Relaxed crystal structures

SiNI (Pca21), relaxed in r2SCAN:
{"group": "Pca2_1", "cell": {"a": 5.664, "b": 9.253, "c": 4.957}, "sites": [["Si", "4a", 0.399, 0.0678, 0.2815], ["N", "4a", 0.37, 0.0266, 0.6237], ["I", "4a", 0.4971, 0.3222, 0.224]]}

KNH2 (P21/m), relaxed in SCAN:
{"group": "P2_1/m", "cell": {"a": 4.522, "b": 3.725, "c": 6.136, "beta": 95.78}, "sites": [["K", "2e", 0.2215, 0.25, 0.3088], ["N", "2e", 0.276, 0.25, 0.7643], ["H", "4f", 0.3051, 0.0386, 0.8711]]}

Ca2SbN3 (C2/m), relaxed in r2SCAN:
{"group": "C2/m", "cell": {"a": 5.772, "b": 9.984, "c": 5.903, "beta": 109.32}, "sites": [["Sb", "4g", 0, 0.1673, 0], ["Ca", "2b", 0, 0.5, 0], ["Ca", "2c", 0, 0, 0.5], ["Ca", "4h", 0, 0.662, 0.5], ["N", "4i", 0.2102, 0, 0.2179], ["N", "8j", 0.2559, 0.3179, 0.2186]]}
